Relaxed surfaces of Cu3Mg4Si2 (P312)

Miller indices refer to the conventional cell with roughly a = 5.1 Å, c = 18.5 Å. A slab's termination, or an adsorbate's site, needn't be the most stable one. Unless it was free, the lattice is the bulk crystal's, which may come from another functional.

A (0001) slab (9 Cu, 12 Mg and 6 Si atoms), relaxed in r2SCAN:
27
Lattice="5.1194 0 0 -2.5597 4.4335 0 0 0 30.3403" pbc="T T F"
Mg 0.837 1.476 7.029
Mg -1.7 2.971 7.029
Mg 0.863 4.42 7.029
Si 0 2.956 9.325
Si 0 0 9.353
Mg 2.56 1.478 9.789
Cu 0.006 1.474 11.288
Cu -1.286 3.691 11.288
Cu 1.28 3.702 11.288
Mg 2.56 1.478 12.775
Si 0 2.956 13.237
Mg 0 0 13.707
Cu 2.56 0.015 15.17
Cu 1.293 2.209 15.17
Cu 3.827 2.209 15.17
Mg 0 0 16.634
Si 0 2.956 17.103
Mg 2.56 1.478 17.565
Cu -0.006 1.474 19.053
Cu -1.28 3.702 19.053
Cu 1.286 3.691 19.053
Mg 2.56 1.478 20.551
Si 0 0 20.988
Si 0 2.956 21.015
Mg -0.837 1.476 23.311
Mg 1.7 2.971 23.311
Mg -0.863 4.42 23.311
